Relaxed crystal structures

LiCaGe2 (Pnma), relaxed in PBE:
{"group": "Pnma", "cell": {"a": 8.055, "b": 3.94, "c": 10.75}, "sites": [["Li", "4c", 0.0079, 0.25, 0.1109], ["Ca", "4c", 0.368, 0.25, 0.8643], ["Ge", "4c", 0.2721, 0.25, 0.5621], ["Ge", "4c", 0.3389, 0.25, 0.1801]]}

Li3Ca2Mg (P63/mmc), relaxed in PBE:
{"group": "P6_3/mmc", "cell": {"a": 6.148, "c": 10.108}, "sites": [["Ca", "4f", "1/3", "2/3", 0.0607], ["Mg", "2a", 0, 0, 0], ["Li", "6h", 0.8331, 0.6662, 0.25]]}

LiCo2Ge (Fm-3m), relaxed in PBE:
{"group": "Fm-3m", "cell": {"a": 5.601}, "sites": [["Ge", "4a", 0, 0, 0], ["Li", "4b", 0.5, 0.5, 0.5], ["Co", "8c", 0.25, 0.25, 0.25]]}

LiCoAs (P4/nmm), relaxed in PBE:
{"group": "P4/nmm", "origin": 2, "cell": {"a": 3.745, "c": 6.117}, "sites": [["Co", "2a", 0.75, 0.25, 0], ["As", "2c", 0.25, 0.25, 0.2311], ["Li", "2c", 0.25, 0.25, 0.6705]]}

LiSc2Al (Fm-3m), relaxed in PBE:
{"group": "Fm-3m", "cell": {"a": 6.847}, "sites": [["Al", "4a", 0, 0, 0], ["Li", "4b", 0.5, 0.5, 0.5], ["Sc", "8c", 0.25, 0.25, 0.25]]}

LiSc6Mg (P-6m2), relaxed in PBE:
{"group": "P-6m2", "cell": {"a": 6.475, "c": 5.251}, "sites": [["Li", "1a", 0, 0, 0], ["Mg", "1d", "1/3", "2/3", 0.5], ["Sc", "3j", 0.4994, 0.5006, 0], ["Sc", "3k", 0.8338, 0.1662, 0.5]]}

Li2SrCa2 (P42/mnm), relaxed in PBE:
{"group": "P4_2/mnm", "cell": {"a": 9.322, "c": 8.283}, "sites": [["Li", "8j", 0.1148, 0.1148, 0.1814], ["Ca", "4f", 0.3552, 0.3552, 0], ["Ca", "4g", 0.2123, 0.7877, 0], ["Sr", "4d", 0, 0.5, 0.25]]}

LiTi2Al (Fm-3m), relaxed in PBE:
{"group": "Fm-3m", "cell": {"a": 6.353}, "sites": [["Al", "4a", 0, 0, 0], ["Li", "4b", 0.5, 0.5, 0.5], ["Ti", "8c", 0.25, 0.25, 0.25]]}

LiTi (Pm-3m), no spin, relaxed in PBE:
{"group": "Pm-3m", "cell": {"a": 3.174}, "sites": [["Li", "1a", 0, 0, 0], ["Ti", "1b", 0.5, 0.5, 0.5]]}

LiSc7Mg2 (P-6m2), relaxed in PBE:
{"group": "P-6m2", "cell": {"a": 3.273, "c": 26.178}, "sites": [["Li", "1a", 0, 0, 0], ["Mg", "2h", "1/3", "2/3", 0.0981], ["Sc", "2g", 0, 0, 0.2005], ["Sc", "2h", "1/3", "2/3", 0.2998], ["Sc", "2g", 0, 0, 0.3999], ["Sc", "1d", "1/3", "2/3", 0.5]]}

Li2Sc4InAl (P4/mmm), relaxed in PBE:
{"group": "P4/mmm", "cell": {"a": 4.905, "c": 6.923}, "sites": [["Al", "1a", 0, 0, 0], ["In", "1d", 0.5, 0.5, 0.5], ["Li", "1c", 0.5, 0.5, 0], ["Li", "1b", 0, 0, 0.5], ["Sc", "4i", 0, 0.5, 0.2366]]}

LiSc4Mg5 (P4/mmm), relaxed in PBE:
{"group": "P4/mmm", "cell": {"a": 3.544, "c": 18.154}, "sites": [["Li", "1a", 0, 0, 0], ["Mg", "2h", 0.5, 0.5, 0.0923], ["Sc", "2g", 0, 0, 0.2002], ["Mg", "2h", 0.5, 0.5, 0.2989], ["Sc", "2g", 0, 0, 0.398], ["Mg", "1d", 0.5, 0.5, 0.5]]}
